Relaxed crystal structures

Cu2Se3 (Fdd2), relaxed in r2SCAN:
{"group": "Fdd2", "cell": {"a": 11.18, "b": 17.885, "c": 4.232}, "sites": [["Cu", "16b", 0.11, 0.1975, 0], ["Se", "8a", 0, 0, 0.0953], ["Se", "16b", 0.0542, 0.3258, 0.1731]]}

Cu4Ti3S6 (P21/m), relaxed in r2SCAN:
{"group": "P2_1/m", "cell": {"a": 6.297, "b": 3.602, "c": 18.507, "beta": 91.02}, "sites": [["Cu", "2e", 0.056, 0.25, 0.1386], ["Cu", "2e", 0.0748, 0.25, 0.4606], ["Cu", "2e", 0.4017, 0.25, 0.8732], ["Cu", "2e", 0.4078, 0.25, 0.5399], ["Ti", "2e", 0.7138, 0.25, 0.0032], ["Ti", "2e", 0.7184, 0.25, 0.6799], ["Ti", "2e", 0.7215, 0.25, 0.3241], ["S", "2e", 0.0777, 0.25, 0.2586], ["S", "2e", 0.078, 0.25, 0.9266], ["S", "2e", 0.085, 0.25, 0.5944], ["S", "2e", 0.4018, 0.25, 0.0839], ["S", "2e", 0.4106, 0.25, 0.4094], ["S", "2e", 0.4123, 0.25, 0.7529]]}

Cu12GeV4S16 (R3m), relaxed in r2SCAN:
{"group": "R3m", "cell": {"a": 15.333, "c": 9.387}, "sites": [["Cu", "9b", 0.085, 0.915, 0], ["Cu", "9b", 0.2482, 0.7518, 0.3417], ["Cu", "18c", 0.0012, 0.2538, 0.333], ["Ge", "3a", 0, 0, 0.3559], ["V", "3a", 0, 0, 0.8435], ["V", "9b", 0.1693, 0.8307, 0.1645], ["S", "3a", 0, 0, 0.6069], ["S", "9b", 0.0903, 0.9097, 0.2449], ["S", "9b", 0.1677, 0.8323, 0.9303], ["S", "9b", 0.2541, 0.7459, 0.5848], ["S", "18c", 0.0887, 0.4143, 0.2452]]}

TlCu3Ti2S5 (Cmcm), relaxed in r2SCAN:
{"group": "Cmcm", "cell": {"a": 3.705, "b": 13.848, "c": 15.148}, "sites": [["Tl", "4c", 0, 0.429, 0.25], ["Ti", "8f", 0, 0.6851, 0.0925], ["Cu", "8f", 0, 0.083, 0.5414], ["Cu", "4c", 0, 0.1428, 0.25], ["S", "4c", 0, 0.7397, 0.25], ["S", "8f", 0, 0.0645, 0.1128], ["S", "8f", 0, 0.3208, 0.0684]]}

TlCu3Ti2Te5 (Cmcm), relaxed in r2SCAN:
{"group": "Cmcm", "cell": {"a": 4.199, "b": 15.141, "c": 16.959}, "sites": [["Tl", "4c", 0, 0.4361, 0.25], ["Ti", "8f", 0, 0.6827, 0.092], ["Cu", "8f", 0, 0.0827, 0.5283], ["Cu", "4c", 0, 0.1585, 0.25], ["Te", "4c", 0, 0.7539, 0.25], ["Te", "8f", 0, 0.0588, 0.1215], ["Te", "8f", 0, 0.3254, 0.0707]]}

TlCu3Ti2S5 (P21/m), relaxed in PBEsol:
{"group": "P2_1/m", "cell": {"a": 7.003, "b": 14.994, "c": 7.212, "beta": 104.71}, "sites": [["Tl", "2e", 0.1233, 0.25, 0.276], ["Tl", "2e", 0.126, 0.25, 0.7862], ["Cu", "2e", 0.7004, 0.25, 0.4246], ["Cu", "2e", 0.7088, 0.25, 0.9383], ["Cu", "4f", 0.1544, 0.0457, 0.0154], ["Cu", "4f", 0.1683, 0.0387, 0.5491], ["Ti", "4f", 0.3836, 0.5923, 0.8292], ["Ti", "4f", 0.3978, 0.5894, 0.3798], ["S", "2e", 0.5002, 0.25, 0.1275], ["S", "2e", 0.5084, 0.25, 0.6297], ["S", "4f", 0.1263, 0.6147, 0.5335], ["S", "4f", 0.1491, 0.6107, 0.0446], ["S", "4f", 0.338, 0.0715, 0.3271], ["S", "4f", 0.3706, 0.0718, 0.8382]]}

YFeCuGe2 (P21/m), relaxed in PBEsol:
{"group": "P2_1/m", "cell": {"a": 3.955, "b": 3.948, "c": 10.221, "beta": 90.66}, "sites": [["Y", "2e", 0.241, 0.25, 0.249], ["Fe", "2e", 0.7784, 0.25, 0.0005], ["Cu", "2e", 0.7509, 0.25, 0.4999], ["Ge", "2e", 0.2551, 0.25, 0.6318], ["Ge", "2e", 0.2719, 0.25, 0.8752]]}

Ca3Fe2Cu2As4 (Pm), relaxed in r2SCAN:
{"group": "Pm", "cell": {"a": 5.713, "b": 5.668, "c": 13.473, "beta": 97.33}, "sites": [["Ca", "1a", 0, 0, 0], ["Ca", "1a", 0.1734, 0, 0.5386], ["Ca", "1a", 0.555, 0, 0.1843], ["Ca", "1b", 0.0557, 0.5, 0.1863], ["Ca", "1b", 0.5002, 0.5, 0], ["Ca", "1b", 0.6749, 0.5, 0.5393], ["Fe", "2c", 0.2092, 0.2336, 0.8166], ["Fe", "2c", 0.679, 0.2354, 0.8169], ["Cu", "2c", 0.3589, 0.2496, 0.3521], ["Cu", "2c", 0.856, 0.2488, 0.352], ["As", "1a", 0.0687, 0, 0.2295], ["As", "1a", 0.4843, 0, 0.9484], ["As", "1a", 0.6394, 0, 0.458], ["As", "1a", 0.9096, 0, 0.7157], ["As", "1b", 0.139, 0.5, 0.4564], ["As", "1b", 0.4103, 0.5, 0.7159], ["As", "1b", 0.5687, 0.5, 0.2294], ["As", "1b", 0.9783, 0.5, 0.9282]]}

Mn2CuAl3 (C2/m), relaxed in r2SCAN:
{"group": "C2/m", "cell": {"a": 8.188, "b": 3.891, "c": 5.292, "beta": 104.57}, "sites": [["Mn", "4i", 0.3383, 0, 0.6603], ["Cu", "2a", 0, 0, 0], ["Al", "2c", 0, 0, 0.5], ["Al", "4i", 0.3292, 0, 0.1633]]}

Mn2CuAl3 (P-3m1), no spin, relaxed in r2SCAN:
{"group": "P-3m1", "cell": {"a": 4.12, "c": 5.001}, "sites": [["Mn", "2d", "1/3", "2/3", 0.3146], ["Cu", "1a", 0, 0, 0], ["Al", "1b", 0, 0, 0.5], ["Al", "2d", "1/3", "2/3", 0.8061]]}

CoCuBe (P4/mmm), relaxed in PBEsol:
{"group": "P4/mmm", "cell": {"a": 2.63, "c": 8.259}, "sites": [["Cu", "1a", 0, 0, 0], ["Be", "2h", 0.5, 0.5, 0.171], ["Co", "2g", 0, 0, 0.3095], ["Cu", "1d", 0.5, 0.5, 0.5]]}

Co3Cu5 (P4/mmm), relaxed in r2SCAN:
{"group": "P4/mmm", "cell": {"a": 2.509, "c": 14.279}, "sites": [["Co", "1a", 0, 0, 0], ["Co", "2h", 0.5, 0.5, 0.1195], ["Cu", "2g", 0, 0, 0.2472], ["Cu", "2h", 0.5, 0.5, 0.3736], ["Cu", "1b", 0, 0, 0.5]]}

Co3Cu5 (R-3m), relaxed in r2SCAN:
{"group": "R-3m", "cell": {"a": 2.487, "c": 50.534}, "sites": [["Co", "3a", 0, 0, 0], ["Co", "6c", 0, 0, 0.1249], ["Cu", "6c", 0, 0, 0.2501], ["Cu", "6c", 0, 0, 0.375], ["Cu", "3b", 0, 0, 0.5]]}

Co3Cu5 (R-3m), relaxed in r2SCAN:
{"group": "R-3m", "cell": {"a": 2.5, "c": 49.567}, "sites": [["Co", "3a", 0, 0, 0], ["Co", "6c", 0, 0, 0.3737], ["Cu", "6c", 0, 0, 0.2507], ["Cu", "6c", 0, 0, 0.1246], ["Cu", "3b", 0, 0, 0.5]]}

Co3Cu5 (R-3m), relaxed in r2SCAN:
{"group": "R-3m", "cell": {"a": 2.507, "c": 98.71}, "sites": [["Co", "6c", 0, 0, 0.0307], ["Co", "6c", 0, 0, 0.2825], ["Co", "6c", 0, 0, 0.3435], ["Cu", "6c", 0, 0, 0.0931], ["Cu", "6c", 0, 0, 0.1562], ["Cu", "6c", 0, 0, 0.2192], ["Cu", "6c", 0, 0, 0.4053], ["Cu", "6c", 0, 0, 0.4685]]}
